Relaxed surfaces of Ba13B66 (P4/mmm)

Miller indices refer to the conventional cell with roughly a = 4.3 Å, c = 52.5 Å. A slab's termination, or an adsorbate's site, needn't be the most stable one. Unless it was free, the lattice is the bulk crystal's, which may come from another functional.

A (102) slab (198 B and 39 Ba atoms), relaxed in r2SCAN+rVV10 with the first 142 atoms held:
237
Lattice="4.2568 0 0 0 53.168 0 0 0 31.8493" pbc="T T F"
B 0 13.815 12.131
B 1.254 22.436 12.262
B 3.003 22.436 12.262
Ba 0 49.022 12.262
B 2.128 2.301 12.422
B 0 31.048 12.388
B 0 23.675 12.463
Ba 2.128 37.444 12.54
Ba 2.128 11.635 12.666
B 0 25.403 12.743
B 0 18.03 12.818
B 2.128 46.777 12.783
Ba 0 0.056 12.944
B 1.254 26.642 12.944
B 3.003 26.642 12.944
B 2.128 6.517 13.104
B 0 27.88 13.145
B 0 35.264 13.074
B 2.128 41.102 13.133
Ba 2.128 15.788 13.339
B 0.877 42.36 13.337
B 3.38 42.36 13.337
B 0 29.609 13.425
B 0 22.236 13.5
B 2.128 43.606 13.54
B 2.128 50.983 13.466
Ba 0 4.264 13.626
B 1.254 30.848 13.626
B 3.003 30.848 13.626
B 0 32.085 13.827
B 2.128 45.339 13.821
B 0 13.534 13.862
Ba 2.128 19.996 14.022
B 0.874 46.576 14.021
B 3.383 46.576 14.021
B 2.128 2.021 14.148
B 0 33.818 14.108
B 0 26.441 14.182
B 2.128 47.815 14.222
Ba 0 8.417 14.3
B 1.252 35.063 14.31
B 3.005 35.063 14.31
B 0 17.75 14.543
B 0 36.321 14.514
B 2.128 49.544 14.503
B 2.128 42.16 14.573
Ba 2.128 24.198 14.704
B 0.874 50.782 14.704
B 3.383 50.782 14.704
B 2.128 6.237 14.834
B 0 12.075 14.893
B 0 30.647 14.864
B 2.128 52.021 14.905
B 1.252 13.333 15.097
B 3.005 13.333 15.097
Ba 0 39.979 15.107
B 2.128 0.582 15.185
B 0 21.956 15.226
B 0 14.579 15.299
B 2.128 46.376 15.26
B 0.874 1.82 15.386
B 3.383 1.82 15.386
Ba 2.128 28.4 15.385
B 0 34.863 15.546
B 2.128 3.058 15.587
B 0 16.312 15.581
B 1.254 17.549 15.781
B 3.003 17.549 15.781
Ba 0 44.133 15.781
B 2.128 4.791 15.868
B 0 26.161 15.908
B 2.128 50.582 15.942
B 0 18.788 15.982
B 0.877 6.036 16.07
B 3.38 6.036 16.07
Ba 2.128 32.608 16.068
B 2.128 7.295 16.274
B 0 13.133 16.333
B 0 20.516 16.263
B 2.128 41.879 16.304
B 1.254 21.755 16.464
B 3.003 21.755 16.464
Ba 0 48.341 16.464
B 2.128 1.619 16.624
B 0 30.367 16.59
B 0 22.993 16.664
Ba 2.128 36.762 16.742
Ba 2.128 10.953 16.867
B 0 24.722 16.945
B 0 17.348 17.019
B 2.128 46.096 16.985
B 1.254 25.96 17.146
B 3.003 25.96 17.146
Ba 0 52.543 17.145
B 2.128 5.836 17.306
B 0 27.199 17.347
B 0 34.582 17.276
B 2.128 40.421 17.335
Ba 2.128 15.107 17.541
B 0.877 41.679 17.539
B 3.38 41.679 17.539
B 0 28.927 17.627
B 0 21.554 17.701
B 2.128 42.925 17.741
B 2.128 50.302 17.668
Ba 0 3.583 17.828
B 1.254 30.166 17.828
B 3.003 30.166 17.828
B 0 31.403 18.029
B 2.128 44.657 18.023
B 0 12.852 18.064
Ba 2.128 19.315 18.224
B 0.874 45.895 18.223
B 3.383 45.895 18.223
B 2.128 1.34 18.35
B 0 33.136 18.31
B 0 25.759 18.384
B 2.128 47.133 18.424
Ba 0 7.736 18.502
B 1.252 34.382 18.512
B 3.005 34.382 18.512
B 0 17.068 18.745
B 0 35.64 18.716
B 2.128 48.862 18.705
B 2.128 41.478 18.775
Ba 2.128 23.517 18.906
B 0.874 50.101 18.906
B 3.383 50.101 18.906
B 2.128 5.555 19.036
B 0 11.394 19.095
B 0 29.965 19.066
B 2.128 51.339 19.106
B 1.252 12.652 19.299
B 3.005 12.652 19.299
Ba 0 39.298 19.309
B 0 21.274 19.427
B 2.128 53.068 19.387
B 0 13.897 19.501
B 2.128 45.694 19.461
B 0.874 1.139 19.588
B 3.383 1.139 19.588
Ba 2.128 27.719 19.587
B 2.128 43.06 8.272
Ba 2.128 12.615 8.489
Ba 0 0.637 8.77
B 2.128 47.427 8.901
B 2.128 41.666 9.097
Ba 2.128 16.585 9.181
B 0.832 43.027 9.235
B 3.425 43.027 9.235
Ba 0 4.871 9.429
B 2.128 44.301 9.397
B 2.128 51.688 9.399
B 0 14.272 9.644
B 2.128 45.973 9.623
B 2.128 2.695 9.92
Ba 2.128 20.721 9.851
B 0.829 47.269 9.862
B 3.428 47.269 9.862
Ba 0 8.9 10.075
B 2.128 48.569 10.06
B 0 18.447 10.319
B 2.128 50.246 10.288
B 2.128 42.877 10.403
Ba 2.128 24.887 10.529
B 0.854 51.483 10.531
B 3.403 51.483 10.531
B 2.128 6.889 10.611
B 0 12.798 10.645
Ba 0 40.647 10.768
B 2.128 52.748 10.763
B 1.252 14.049 10.894
B 3.004 14.049 10.894
B 2.128 1.276 10.995
B 0 22.646 11.006
B 2.128 47.077 11.023
B 0 15.288 11.088
B 0.874 2.505 11.173
B 3.383 2.505 11.173
Ba 2.128 29.069 11.206
B 2.128 3.735 11.378
B 0 17.01 11.376
B 1.254 18.245 11.573
B 3.003 18.245 11.573
Ba 0 44.817 11.569
B 2.128 5.458 11.65
B 0 26.847 11.689
B 2.128 51.293 11.73
B 0 19.478 11.774
B 0.878 6.695 11.863
B 3.379 6.695 11.863
Ba 2.128 33.255 11.888
B 2.128 7.962 12.033
B 0 21.203 12.054
B 2.128 42.554 12.117
B 0 15.571 19.74
B 0 34.193 19.731
B 2.128 2.448 19.754
B 1.299 16.876 19.916
B 2.958 16.876 19.916
B 2.128 4.11 20.022
Ba 0 43.497 19.969
B 2.128 49.928 20.049
B 0 18.159 20.124
B 0 25.485 20.133
B 0.831 5.382 20.21
B 3.425 5.382 20.21
B 0 12.448 20.287
Ba 2.128 31.944 20.276
B 2.128 6.677 20.359
B 0 19.8 20.392
B 2.128 1.031 20.564
B 1.299 21.087 20.599
B 2.958 21.087 20.599
Ba 0 47.76 20.642
B 0 22.369 20.811
B 0 29.708 20.825
B 0 16.723 20.88
B 0 24.009 21.088
Ba 2.128 36.116 21.072
B 2.128 5.294 21.184
B 1.299 25.293 21.298
B 2.957 25.293 21.298
B 0 33.889 21.445
B 0 26.582 21.509
B 0 20.927 21.562
B 0 28.228 21.78
B 1.3 29.512 21.986
B 2.957 29.512 21.986
B 0 30.807 22.224
B 0 25.138 22.26
B 0 32.473 22.456
B 1.296 33.744 22.613
B 2.96 33.744 22.613
B 0 35.106 22.742
B 0 29.356 22.951
B 0 33.717 23.577

A (112) slab (264 B and 52 Ba atoms), relaxed in r2SCAN+rVV10 with the first 113 atoms held:
316
Lattice="6.02 0 0 0 52.8261 0 0 0 27.7714" pbc="T T F"
Ba 0 25.727 11.771
B 3.01 0.561 11.914
B 2.125 7.891 11.864
B 3.895 7.891 11.864
B 2.123 19.277 11.924
B 3.897 19.277 11.924
B 3.01 26.597 11.871
Ba 0 1.429 12.014
B 3.01 2.301 12.114
B 2.125 36.42 12.107
B 3.895 36.42 12.107
B 3.01 29.09 12.157
B 2.123 47.806 12.167
B 3.897 47.806 12.167
Ba 0 29.956 12.257
B 3.01 4.793 12.4
B 2.123 23.51 12.41
B 3.897 23.51 12.41
B 3.01 30.83 12.357
Ba 0 5.664 12.5
B 3.01 6.537 12.6
B 3.01 33.322 12.643
B 0.885 14.893 12.667
B 5.135 14.893 12.667
Ba 0 34.192 12.742
B 2.123 52.039 12.652
B 3.897 52.039 12.652
B 3.01 35.066 12.843
B 3.01 9.057 12.889
B 2.123 27.742 12.895
B 3.897 27.742 12.895
B 0.885 43.421 12.91
B 5.135 43.421 12.91
Ba 0 9.844 12.979
B 2.123 3.446 13.138
B 3.897 3.446 13.138
B 3.01 37.585 13.132
B 0.887 19.136 13.152
B 5.133 19.136 13.152
Ba 0 38.372 13.222
Ba 3.01 12.739 13.311
B 0 13.526 13.402
B 2.123 31.975 13.381
B 3.897 31.975 13.381
B 0.887 47.665 13.395
B 5.133 47.665 13.395
B 2.125 7.69 13.623
B 3.895 7.69 13.623
B 0.887 23.369 13.638
B 5.133 23.369 13.638
Ba 3.01 41.267 13.554
B 0 42.054 13.644
B 0 16.046 13.691
Ba 3.01 16.919 13.791
B 0 17.789 13.891
B 2.125 36.218 13.866
B 3.895 36.218 13.866
B 0 44.574 13.933
B 0.887 51.898 13.881
B 5.133 51.898 13.881
Ba 3.01 45.447 14.033
B 0.887 27.601 14.124
B 5.133 27.601 14.124
B 0 46.318 14.133
B 0 20.281 14.176
Ba 3.01 21.155 14.277
B 0.887 3.305 14.366
B 5.133 3.305 14.366
B 0.885 14.691 14.426
B 5.135 14.691 14.426
B 0 22.021 14.376
B 0 48.81 14.419
Ba 3.01 49.682 14.519
B 0.887 31.834 14.609
B 5.133 31.834 14.609
B 0 50.551 14.619
B 0 24.514 14.662
B 0.885 43.22 14.669
B 5.135 43.22 14.669
Ba 3.01 25.384 14.762
B 0 0.217 14.905
B 0.885 7.548 14.855
B 5.135 7.548 14.855
B 0.887 18.934 14.915
B 5.133 18.934 14.915
B 0 26.254 14.862
Ba 3.01 1.086 15.004
B 0 1.958 15.104
B 0 28.747 15.148
B 0.885 36.077 15.097
B 5.135 36.077 15.097
Ba 3.01 29.613 15.247
B 0.887 47.463 15.157
B 5.133 47.463 15.157
B 0 30.487 15.347
B 0 4.45 15.39
B 0.887 23.167 15.4
B 5.133 23.167 15.4
Ba 3.01 5.321 15.49
B 0 6.194 15.59
B 0 32.979 15.633
B 0.887 51.696 15.643
B 5.133 51.696 15.643
B 2.125 14.55 15.658
B 3.895 14.55 15.658
Ba 3.01 33.849 15.733
B 0 34.723 15.833
B 0 8.714 15.879
B 0.887 27.399 15.886
B 5.133 27.399 15.886
B 2.125 43.078 15.9
B 3.895 43.078 15.9
Ba 3.01 9.501 15.97
B 0.803 52.531 7.964
B 5.217 52.531 7.964
Ba 3.01 46.051 8.063
B 0.803 28.247 8.2
B 5.217 28.247 8.2
B 0 45.353 8.187
Ba 3.01 21.762 8.287
B 0.798 3.965 8.448
B 5.222 3.965 8.448
B 0 21.086 8.42
B 0 46.998 8.364
Ba 3.01 50.369 8.476
B 0 22.71 8.603
B 0 51.153 8.62
Ba 3.01 26.085 8.714
B 0.798 32.504 8.691
B 5.222 32.504 8.691
B 0 49.457 8.655
Ba 3.01 1.767 8.846
B 0.771 15.238 8.794
B 5.249 15.238 8.794
B 0 0.893 8.919
B 0 25.169 8.882
B 0 26.867 8.852
B 0.806 44.098 8.898
B 5.214 44.098 8.898
B 0.795 8.264 8.973
B 5.225 8.264 8.973
B 0 2.596 9.12
B 0.8 19.831 9.148
B 5.22 19.831 9.148
Ba 3.01 30.309 9.088
B 0 29.433 9.157
B 0.795 36.807 9.218
B 5.225 36.807 9.218
B 0.914 48.17 9.188
B 5.106 48.17 9.188
Ba 3.01 6.019 9.349
B 0 5.154 9.4
B 0.91 23.888 9.432
B 5.11 23.888 9.432
B 0 31.135 9.361
B 0 6.858 9.595
B 0 33.692 9.644
Ba 3.01 34.562 9.595
B 2.125 15.161 9.658
B 3.895 15.161 9.658
B 0.854 52.346 9.73
B 5.166 52.346 9.73
B 0 35.399 9.837
Ba 3.01 10.133 9.866
B 2.136 43.762 9.899
B 3.884 43.762 9.899
B 0 9.454 9.957
B 0.855 28.058 9.966
B 5.165 28.058 9.966
B 2.135 19.506 10.144
B 3.885 19.506 10.144
B 0.851 3.774 10.216
B 5.169 3.774 10.216
B 0 38 10.192
Ba 3.01 38.705 10.156
Ba 0 12.91 10.382
Ba 0 41.634 10.424
B 2.133 48.002 10.396
B 3.887 48.002 10.396
B 3.01 13.843 10.485
B 0.851 32.309 10.459
B 5.169 32.309 10.459
B 2.133 23.709 10.637
B 3.887 23.709 10.637
B 0.845 8.016 10.718
B 5.175 8.016 10.718
B 3.01 16.37 10.693
Ba 0 17.357 10.718
B 3.01 42.402 10.669
B 3.01 18.127 10.862
B 3.01 44.917 10.95
B 2.132 52.231 10.891
B 3.888 52.231 10.891
B 0.846 36.554 10.96
B 5.174 36.554 10.96
B 2.132 27.941 11.131
B 3.888 27.941 11.131
B 3.01 20.635 11.198
Ba 0 45.84 11.174
B 3.01 46.657 11.152
B 2.133 3.646 11.375
B 3.887 3.646 11.375
Ba 0 21.548 11.421
B 3.01 22.362 11.398
B 3.01 49.154 11.432
B 2.111 15.037 11.454
B 3.909 15.037 11.454
B 2.133 32.176 11.617
B 3.887 32.176 11.617
Ba 0 50.011 11.572
B 3.01 50.885 11.631
B 3.01 24.863 11.671
B 2.114 43.564 11.674
B 3.906 43.564 11.674
B 0.877 3.108 16.129
B 5.143 3.108 16.129
B 0 37.247 16.127
B 2.118 18.786 16.158
B 3.902 18.786 16.158
Ba 3.01 38.052 16.2
Ba 0 12.392 16.296
Ba 0 40.798 16.301
B 3.01 13.177 16.398
B 0.877 31.638 16.372
B 5.143 31.638 16.372
B 2.109 47.312 16.394
B 3.911 47.312 16.394
B 0.875 7.35 16.603
B 5.145 7.35 16.603
Ba 0 16.527 16.648
B 2.11 23.019 16.636
B 3.91 23.019 16.636
B 3.01 41.678 16.611
B 3.01 15.706 16.66
B 0.875 35.882 16.845
B 5.145 35.882 16.845
B 2.162 51.571 16.798
B 3.858 51.571 16.798
B 3.01 17.43 16.867
B 2.162 27.277 17.042
B 3.858 27.277 17.042
B 3.01 44.218 16.96
Ba 0 45.01 17.064
B 3.01 45.954 17.133
B 3.01 19.933 17.196
B 2.159 2.993 17.287
B 3.861 2.993 17.287
Ba 0 20.697 17.315
B 2.135 14.359 17.42
B 3.885 14.359 17.42
B 3.01 21.661 17.376
B 3.01 48.466 17.404
B 2.159 31.527 17.53
B 3.861 31.527 17.53
Ba 0 49.458 17.599
B 3.01 50.176 17.612
B 3.01 24.174 17.65
B 2.121 42.841 17.652
B 3.899 42.841 17.652
B 2.164 7.238 17.752
B 3.856 7.238 17.752
Ba 0 25.163 17.834
B 2.137 18.558 17.931
B 3.883 18.558 17.931
B 3.01 25.883 17.859
B 3.01 52.742 17.888
B 2.165 35.778 17.992
B 3.855 35.778 17.992
B 3.01 1.61 18.089
B 3.01 28.449 18.132
Ba 0 0.734 18.171
B 2.129 47.113 18.185
B 3.891 47.113 18.185
B 3.01 30.145 18.333
B 3.01 4.16 18.393
B 2.128 22.822 18.426
B 3.892 22.822 18.426
Ba 0 29.268 18.415
Ba 0 4.977 18.643
B 3.01 5.864 18.596
B 0.919 14.194 18.619
B 5.101 14.194 18.619
B 3.01 32.696 18.636
B 2.217 51.376 18.561
B 3.803 51.376 18.561
B 0.886 42.37 18.675
B 5.134 42.37 18.675
B 3.01 8.478 18.822
B 2.217 27.084 18.805
B 3.803 27.084 18.805
B 3.01 34.403 18.84
B 0.796 18.253 18.923
B 5.224 18.253 18.923
Ba 0 33.512 18.887
Ba 0 9.097 19.02
B 2.213 2.788 19.055
B 3.807 2.788 19.055
B 3.01 37.02 19.066
B 0.774 47.02 19.054
B 5.246 47.02 19.054
Ba 0 37.64 19.237
Ba 3.01 12.09 19.296
B 0 12.971 19.287
B 0.777 22.729 19.295
B 5.243 22.729 19.295
B 2.213 31.323 19.298
B 3.807 31.323 19.298
B 0 15.356 19.448
B 2.214 7.096 19.513
B 3.806 7.096 19.513
B 0 41.373 19.491
B 0 16.974 19.636
Ba 3.01 40.66 19.686
Ba 3.01 16.318 19.778
B 2.212 35.638 19.754
B 3.808 35.638 19.754

A (101) slab (198 B and 39 Ba atoms), relaxed in r2SCAN+rVV10 with the first 94 atoms held:
237
Lattice="4.2568 0 0 0 52.6543 0 0 0 29.5457" pbc="T T F"
Ba 2.128 12.953 12.143
B 0 23.586 12.128
Ba 0 41.402 12.315
B 2.128 52.037 12.3
Ba 2.128 17.147 12.483
B 0 27.833 12.473
B 2.128 3.629 12.645
Ba 0 45.595 12.655
Ba 2.128 21.396 12.828
B 0 32.08 12.817
B 2.128 7.887 12.988
Ba 0 49.845 13
B 0 14.941 13.184
Ba 2.128 25.639 13.172
B 0 36.337 13.16
Ba 0 1.433 13.344
B 2.128 43.391 13.356
B 0 19.198 13.526
Ba 2.128 29.882 13.516
Ba 0 5.682 13.688
B 2.128 47.648 13.699
B 0 23.445 13.871
Ba 2.128 34.131 13.861
Ba 0 9.876 14.029
B 2.128 51.895 14.043
B 0 27.691 14.215
Ba 2.128 38.325 14.201
B 0 13.57 14.328
B 2.128 3.488 14.387
B 1.252 14.84 14.431
B 3.005 14.84 14.431
B 0 16.098 14.533
B 2.128 42.019 14.5
B 0 31.938 14.56
B 0.877 43.29 14.603
B 3.38 43.29 14.603
B 2.128 7.745 14.735
B 0 17.847 14.675
B 2.128 44.548 14.705
B 1.254 19.097 14.777
B 3.003 19.097 14.777
B 2.128 46.297 14.847
B 0 20.347 14.878
B 0 36.195 14.907
B 0.874 47.547 14.949
B 3.383 47.547 14.949
B 0 22.093 15.02
B 1.254 23.344 15.121
B 3.003 23.344 15.121
B 2.128 48.798 15.05
B 0 24.594 15.222
B 2.128 50.543 15.192
B 0.874 51.794 15.293
B 3.383 51.794 15.293
B 2.128 0.39 15.395
B 0 26.339 15.364
B 2.128 2.136 15.536
B 1.254 27.59 15.465
B 3.003 27.59 15.465
B 0.874 3.387 15.638
B 3.383 3.387 15.638
B 0 28.841 15.567
B 2.128 4.636 15.739
B 0 14.739 15.679
B 0 30.586 15.708
B 1.254 31.837 15.81
B 3.003 31.837 15.81
B 2.128 6.386 15.881
B 0 33.086 15.911
B 2.128 43.189 15.851
B 0.877 7.644 15.983
B 3.38 7.644 15.983
B 0 18.995 16.027
B 2.128 8.914 16.086
B 0 34.836 16.053
B 1.252 36.094 16.155
B 3.005 36.094 16.155
B 2.128 47.446 16.199
B 0 37.364 16.258
Ba 2.128 12.609 16.386
B 0 23.242 16.371
B 2.128 51.693 16.543
Ba 0 41.058 16.558
Ba 2.128 16.803 16.726
B 0 27.489 16.715
B 2.128 3.285 16.888
Ba 0 45.251 16.898
Ba 2.128 21.052 17.07
B 0 31.735 17.06
B 2.128 7.543 17.231
Ba 0 49.5 17.243
B 0 14.597 17.426
Ba 2.128 25.295 17.415
B 0 35.992 17.403
Ba 2.128 13.597 7.893
Ba 0 42.045 8.066
Ba 2.128 17.613 8.27
Ba 0 46.06 8.442
Ba 2.128 21.786 8.61
Ba 0 50.229 8.782
B 0 15.351 8.906
Ba 2.128 25.992 8.952
Ba 0 1.77 9.123
B 2.128 43.799 9.078
B 0 19.562 9.258
Ba 2.128 30.206 9.293
B 2.128 48.011 9.43
Ba 0 5.965 9.462
B 0 23.797 9.604
Ba 2.128 34.409 9.633
Ba 0 10.022 9.784
B 2.128 52.245 9.775
B 0 28.036 9.948
B 0 13.957 10.017
Ba 2.128 38.469 9.956
B 2.128 3.827 10.119
B 1.252 15.225 10.169
B 3.004 15.225 10.169
B 2.128 42.406 10.189
B 0 16.474 10.27
B 0 32.276 10.291
B 0.876 43.674 10.341
B 3.381 43.674 10.341
B 0 18.214 10.426
B 2.128 44.923 10.442
B 2.128 8.054 10.47
B 1.254 19.46 10.523
B 3.003 19.46 10.523
B 0 20.706 10.625
B 0 36.503 10.642
B 2.128 46.663 10.598
B 0.875 47.909 10.695
B 3.382 47.909 10.695
B 0 22.446 10.767
B 2.128 49.155 10.797
B 1.253 23.694 10.87
B 3.004 23.694 10.87
B 2.128 50.894 10.938
B 0 24.941 10.97
B 0.875 52.141 11.041
B 3.382 52.141 11.041
B 2.128 0.734 11.142
B 0 26.685 11.112
B 1.253 27.933 11.213
B 3.004 27.933 11.213
B 2.128 2.476 11.285
B 0 29.181 11.314
B 0.875 3.722 11.383
B 3.381 3.722 11.383
B 0 15.084 11.418
B 2.128 4.968 11.488
B 0 30.925 11.457
B 2.128 6.71 11.624
B 1.253 32.17 11.555
B 3.004 32.17 11.555
B 2.128 43.533 11.59
B 0.878 7.959 11.733
B 3.379 7.959 11.733
B 0 33.417 11.66
B 2.128 9.236 11.8
B 0 19.351 11.782
B 0 35.159 11.796
B 1.25 36.409 11.905
B 3.006 36.409 11.905
B 0 37.686 11.972
B 2.128 47.8 11.954
Ba 0 1.106 17.587
B 2.128 43.052 17.584
B 0 18.826 17.797
Ba 2.128 29.559 17.759
Ba 0 5.38 17.935
B 2.128 47.279 17.969
B 0 23.096 18.137
Ba 2.128 33.832 18.108
B 2.128 51.551 18.308
B 0 13.1 18.395
Ba 0 9.779 18.463
B 0 27.352 18.481
B 1.299 14.474 18.583
B 2.957 14.474 18.583
Ba 2.128 38.23 18.632
B 2.128 41.554 18.557
B 2.128 3.165 18.659
B 0 15.749 18.736
B 0.829 42.927 18.744
B 3.427 42.927 18.744
B 0 31.619 18.831
B 0 17.423 18.894
B 2.128 44.202 18.899
B 2.128 7.387 18.957
B 1.3 18.742 18.973
B 2.957 18.742 18.973
B 0 20.037 19.078
B 0 35.84 19.129
B 2.128 45.875 19.064
B 0.828 47.194 19.145
B 3.428 47.194 19.145
B 0 21.698 19.21
B 1.3 23.001 19.314
B 2.957 23.001 19.314
B 2.128 48.49 19.251
B 0 24.299 19.422
B 2.128 50.154 19.383
B 0 14.277 19.519
B 0.828 51.457 19.485
B 3.428 51.457 19.485
B 2.128 0.103 19.593
B 0 25.959 19.556
B 2.128 1.766 19.73
B 1.3 27.258 19.657
B 2.957 27.258 19.657
B 2.128 42.729 19.681
B 0.828 3.066 19.834
B 3.428 3.066 19.834
B 0 28.559 19.764
B 0 18.66 19.945
B 0 30.221 19.902
B 2.128 4.371 19.96
B 1.3 31.52 20.006
B 2.957 31.52 20.006
B 2.128 6.047 20.079
B 0.831 7.345 20.145
B 3.426 7.345 20.145
B 0 32.825 20.132
B 2.128 47.112 20.117
B 2.128 8.639 20.174
B 0 22.92 20.286
B 0 34.501 20.251
B 1.297 35.798 20.316
B 2.959 35.798 20.316
B 0 37.092 20.345
B 2.128 51.377 20.456
B 0 27.182 20.629
B 2.128 2.984 20.808
B 0 31.438 20.98
B 2.128 7.332 21.123
B 0 35.786 21.295

A (100) slab (198 B and 39 Ba atoms), relaxed in r2SCAN+rVV10 with the first 120 atoms held:
237
Lattice="4.2568 0 0 0 52.482 0 0 0 29.8245" pbc="T T F"
Ba 0 2.128 12.157
Ba 0 6.391 12.157
Ba 0 10.599 12.157
B 0 14.305 12.157
B 1.252 15.579 12.157
B 3.005 15.579 12.157
B 0 16.841 12.157
B 0 18.597 12.157
B 1.254 19.85 12.157
B 3.003 19.85 12.157
B 0 21.105 12.157
B 0 22.856 12.157
B 1.254 24.111 12.157
B 3.003 24.111 12.157
B 0 25.366 12.157
B 0 27.116 12.157
B 1.254 28.371 12.157
B 3.003 28.371 12.157
B 0 29.626 12.157
B 0 31.377 12.157
B 1.254 32.632 12.157
B 3.003 32.632 12.157
B 0 33.885 12.157
B 0 35.641 12.157
B 1.252 36.903 12.157
B 3.005 36.903 12.157
B 0 38.177 12.157
Ba 0 41.883 12.157
Ba 0 46.09 12.157
Ba 0 50.353 12.157
B 2.128 0 13.031
B 2.128 4.261 13.031
B 2.128 8.532 13.033
B 2.128 43.95 13.033
B 2.128 48.221 13.031
B 0 15.579 13.409
B 0 19.85 13.411
B 0 24.111 13.411
B 0 28.371 13.411
B 0 32.632 13.411
B 0 36.903 13.409
B 0.874 0 14.285
B 3.383 0 14.285
B 2.128 1.255 14.285
B 2.128 3.006 14.285
B 0.874 4.261 14.285
B 3.383 4.261 14.285
B 2.128 5.515 14.285
B 2.128 7.27 14.285
B 0.877 8.532 14.285
B 3.38 8.532 14.285
B 2.128 9.807 14.285
Ba 2.128 13.513 14.285
Ba 2.128 17.721 14.285
Ba 2.128 21.984 14.285
Ba 2.128 26.241 14.285
Ba 2.128 30.498 14.285
Ba 2.128 34.761 14.285
Ba 2.128 38.969 14.285
B 2.128 42.675 14.285
B 0.877 43.95 14.285
B 3.38 43.95 14.285
B 2.128 45.212 14.285
B 2.128 46.967 14.285
B 0.874 48.221 14.285
B 3.383 48.221 14.285
B 2.128 49.476 14.285
B 2.128 51.227 14.285
B 0 15.579 15.162
B 0 19.85 15.159
B 0 24.111 15.159
B 0 28.371 15.159
B 0 32.632 15.159
B 0 36.903 15.162
B 2.128 0 15.539
B 2.128 4.261 15.539
B 2.128 8.532 15.537
B 2.128 43.95 15.537
B 2.128 48.221 15.539
Ba 0 2.128 16.414
Ba 0 6.391 16.414
Ba 0 10.599 16.414
B 0 14.305 16.414
B 1.252 15.579 16.414
B 3.005 15.579 16.414
B 0 16.841 16.414
B 0 18.597 16.414
B 1.254 19.85 16.414
B 3.003 19.85 16.414
B 0 21.105 16.414
B 0 22.856 16.414
B 1.254 24.111 16.414
B 3.003 24.111 16.414
B 0 25.366 16.414
B 0 27.116 16.414
B 1.254 28.371 16.414
B 3.003 28.371 16.414
B 0 29.626 16.414
B 0 31.377 16.414
B 1.254 32.632 16.414
B 3.003 32.632 16.414
B 0 33.885 16.414
B 0 35.641 16.414
B 1.252 36.903 16.414
B 3.005 36.903 16.414
B 0 38.177 16.414
Ba 0 41.883 16.414
Ba 0 46.09 16.414
Ba 0 50.353 16.414
B 2.128 0 17.288
B 2.128 4.261 17.288
B 2.128 8.532 17.29
B 2.128 43.95 17.29
B 2.128 48.221 17.288
B 0 15.579 17.665
B 0 19.85 17.668
B 0 24.111 17.668
B 0 28.371 17.668
B 0 32.632 17.668
B 0 36.903 17.665
Ba 0 2.098 7.922
Ba 0 6.273 7.921
Ba 0 10.301 7.868
Ba 0 42.181 7.868
Ba 0 46.209 7.921
Ba 0 50.384 7.922
B 2.128 0 8.745
B 2.128 4.246 8.747
B 2.128 8.472 8.736
B 2.128 44.01 8.736
B 2.128 48.236 8.747
B 0.875 0 10.015
B 3.382 0 10.015
B 2.128 1.251 10.014
B 2.128 2.996 10.016
B 0.875 4.245 10.016
B 3.382 4.245 10.016
B 2.128 5.495 10.02
B 2.128 7.242 10.005
B 0.876 8.495 10.006
B 3.381 8.495 10.006
B 2.128 9.771 9.957
B 2.128 42.711 9.957
B 0.876 43.987 10.006
B 3.381 43.987 10.006
B 2.128 45.24 10.005
B 2.128 46.987 10.02
B 0.875 48.237 10.016
B 3.382 48.237 10.016
B 2.128 49.486 10.016
B 2.128 51.231 10.014
Ba 2.128 13.692 10.052
Ba 2.128 17.771 10.059
Ba 2.128 22 10.055
Ba 2.128 26.241 10.055
Ba 2.128 30.482 10.055
Ba 2.128 34.711 10.059
Ba 2.128 38.79 10.052
B 0 15.588 10.899
B 0 19.85 10.885
B 0 24.111 10.885
B 0 28.371 10.885
B 0 32.632 10.885
B 0 36.894 10.899
B 2.128 0 11.278
B 2.128 4.252 11.28
B 2.128 8.534 11.262
B 2.128 43.948 11.262
B 2.128 48.23 11.28
B 2.128 9.938 18.383
B 2.128 42.544 18.383
B 0.829 0 18.475
B 3.427 0 18.475
B 2.128 1.303 18.477
B 2.128 2.967 18.478
B 0.829 4.269 18.474
B 3.427 4.269 18.474
B 2.128 5.585 18.502
B 2.128 7.269 18.491
B 0.829 8.556 18.452
B 3.428 8.556 18.452
Ba 2.128 17.676 18.542
Ba 2.128 21.964 18.54
Ba 2.128 26.241 18.535
Ba 2.128 30.518 18.54
Ba 2.128 34.805 18.542
B 0.829 43.926 18.452
B 3.428 43.926 18.452
B 2.128 45.213 18.491
B 2.128 46.897 18.502
B 0.829 48.213 18.474
B 3.427 48.213 18.474
B 2.128 49.515 18.478
B 2.128 51.179 18.477
Ba 2.128 13.249 18.711
Ba 2.128 39.233 18.711
B 2.128 0 19.45
B 2.128 8.667 19.401
B 0 15.592 19.399
B 0 19.824 19.443
B 0 24.105 19.438
B 0 28.377 19.438
B 0 32.658 19.443
B 0 36.889 19.399
B 2.128 43.815 19.401
B 2.128 4.269 19.451
B 2.128 48.213 19.451
B 0 14.247 20.511
B 0 38.235 20.511
B 1.297 15.538 20.586
B 2.959 15.538 20.586
B 0 16.837 20.626
B 0 18.517 20.642
B 1.3 19.828 20.622
B 2.957 19.828 20.622
B 0 21.131 20.624
B 0 22.799 20.62
B 1.3 24.105 20.617
B 2.957 24.105 20.617
B 0 25.408 20.621
B 0 27.074 20.621
B 1.3 28.377 20.617
B 2.957 28.377 20.617
B 0 29.683 20.62
B 0 31.351 20.624
B 1.3 32.654 20.622
B 2.957 32.654 20.622
B 0 33.965 20.642
B 0 35.645 20.626
B 1.297 36.944 20.586
B 2.959 36.944 20.586
B 0 15.472 21.563
B 0 19.83 21.599
B 0 24.103 21.592
B 0 28.379 21.592
B 0 32.652 21.599
B 0 37.01 21.563
